Relaxed structures from a DFT study of interstitial H in amorphous InGaZnO4 (cooled at 3 K/ps)

They can include metastable forms and reference structures, such as a clean host or a free molecule. Learned potentials proposed many of the starting structures, and made any amorphous part.

A periodic cell (Ga24HIn24O96Zn24, charge -1), relaxed in HSE06:
169
Lattice="12.8984 0 0 0 12.8984 0 0 0 12.8984" pbc="T T T"
Zn 5.857 8.374 0.044
O 9.714 11.962 0.137
O 1.518 2.956 0.225
Zn 3.354 6.592 0.249
O 11.398 1.378 0.346
Ga 7.881 12.214 0.318
O 4.717 2.286 0.37
O 7.734 4.287 0.366
Zn 8.028 6.332 0.41
O 12.65 7.107 0.376
O 11.592 4.077 0.484
O 5.824 12.244 0.604
Ga 10.933 7.73 0.842
O 7.839 1.057 1.028
O 9.75 6.42 1.1
Zn 5.869 4.793 1.213
O 4.903 9.541 1.226
O 7.662 10.668 1.439
Ga 0.863 12.176 1.365
In 12.816 2.403 1.47
O 3.958 5.07 1.534
O 6.452 6.855 1.455
Zn 10.612 0.05 1.611
In 3.163 3.096 1.6
O 2.657 7.64 1.732
In 5.802 1.124 1.824
O 1.001 5.169 1.838
O 12.057 11.632 1.81
In 8.415 2.84 1.863
Zn 10.84 5.034 2.07
Ga 5.944 10.702 2.129
O 2.248 11.209 2.098
O 10.731 8.948 2.224
Zn 3.26 9.434 2.196
In 0.682 7.222 2.325
O 0.935 0.828 2.394
Zn 9.009 9.842 2.404
O 6.48 3.148 2.606
H 1.155 9.937 2.61
O 3.967 1.486 2.831
Zn 3.409 6.292 3.043
O 10.121 1.282 3.128
O 12.198 3.453 3.145
O 9.502 4.019 3.096
O 11.699 6.565 3.07
O 0.584 9.272 3.061
O 5.266 12.091 3.139
Zn 3.303 12.506 3.102
In 6.698 7.573 3.389
O 2.166 3.307 3.454
In 11.704 10.451 3.463
Ga 0.815 4.518 3.618
O 8.694 8.379 3.773
O 6.141 9.558 3.756
O 9.714 11.196 3.786
O 7.128 0.952 3.874
Ga 10.452 7.611 3.938
O 1.655 6.27 4.1
Zn 8.892 0.105 4.216
Zn 0.695 0.302 4.242
Ga 11.055 2.492 4.226
O 4.768 6.912 4.205
O 3.214 9.588 4.196
O 7.136 5.821 4.416
Ga 6.371 2.619 4.481
In 3.385 2.267 4.791
O 4.9 3.778 4.753
Ga 6.044 12.543 4.808
O 2.562 0.189 4.939
O 12.712 11.568 4.92
In 8.811 4.819 4.958
Ga 5.45 5.486 5.12
O 11.076 9.004 5.104
Ga 4.817 9.696 5.051
O 12.34 1.454 5.262
In 1.439 9.465 5.266
O 10.122 6.394 5.355
In 8.989 9.95 5.394
O 0.34 4.509 5.52
O 7.583 11.651 5.46
O 5.273 1.264 5.618
O 10.441 3.542 5.646
O 4.85 11.44 5.746
O 7.541 3.285 5.764
Ga 1.321 6.104 5.922
O 9.552 0.653 6.09
In 11.422 12.576 6.232
Zn 11.494 5.227 6.3
Zn 0.573 2.706 6.377
Ga 3.292 12.164 6.404
O 2.49 2.808 6.571
Zn 9.189 2.431 6.668
Ga 12.157 8.552 6.682
O 7.989 8.67 6.655
O 5.11 8.868 6.664
O 2.88 6.069 6.811
O 12.773 6.798 6.786
O 5.482 5.617 6.944
O 2.281 10.723 6.865
Zn 9.148 7.202 6.985
O 10.05 11.017 7.03
In 8.224 12.296 7.334
O 8.572 5.429 7.381
Ga 5.229 1.333 7.519
In 6.837 4.245 7.736
In 4.34 7.25 7.739
In 3.374 4.213 7.83
Ga 6.616 9.144 7.764
O 3.766 0.27 7.865
O 10.716 8.064 7.864
O 6.85 0.781 8.115
O 12.546 2.53 8.087
O 5.117 3.076 8.072
O 12.156 12.485 8.138
O 12.785 9.634 8.174
O 8.572 2.959 8.38
Ga 1.693 9.95 8.411
O 11.35 5.056 8.459
O 7.115 10.746 8.481
O 1.505 4.731 8.759
In 11.098 10.772 8.915
O 5.961 7.904 8.961
O 2.705 8.368 8.974
Ga 12.778 4.027 9.101
Ga 11.395 6.876 9.086
Ga 12.572 1.027 9.155
In 9.297 4.765 9.3
O 9.045 12.618 9.311
O 3.979 5.771 9.409
Zn 2.934 12.869 9.61
In 1.922 6.506 9.729
In 8.068 1.501 9.774
O 2.318 10.973 9.816
O 7.21 4.973 9.873
O 1.303 0.962 9.986
Ga 8.06 11.161 9.993
O 12.874 7.115 10.111
O 9.919 6.561 10.162
O 9.417 9.966 10.254
O 11.325 1.284 10.479
In 5.972 6.608 10.571
O 3.419 2.876 10.703
O 11.918 11.16 10.839
O 12.758 3.783 10.933
In 3.398 9.244 10.916
O 4.37 0.183 10.977
O 6.548 2.244 11
O 9.096 3.289 10.964
Zn 9.157 8.106 11.002
Zn 3.81 4.669 11.13
Zn 1.622 2.322 11.276
O 5.162 10.122 11.259
Zn 0.978 11.041 11.29
O 7.285 12.02 11.398
Ga 4.768 1.908 11.478
Ga 7.178 3.92 11.504
O 2.187 5.745 11.738
Zn 12.806 8.274 11.68
Zn 11.944 0.043 11.836
In 10.954 2.885 11.771
O 4.41 7.549 11.79
O 7.445 7.592 11.835
O 1.537 9.254 11.824
Ga 5.416 11.805 11.754
O 5.565 4.94 11.93
Zn 10.443 10.55 12.014
O 10.796 8.666 12.153
O 0.863 12.524 12.495
In 0.463 5.032 12.713
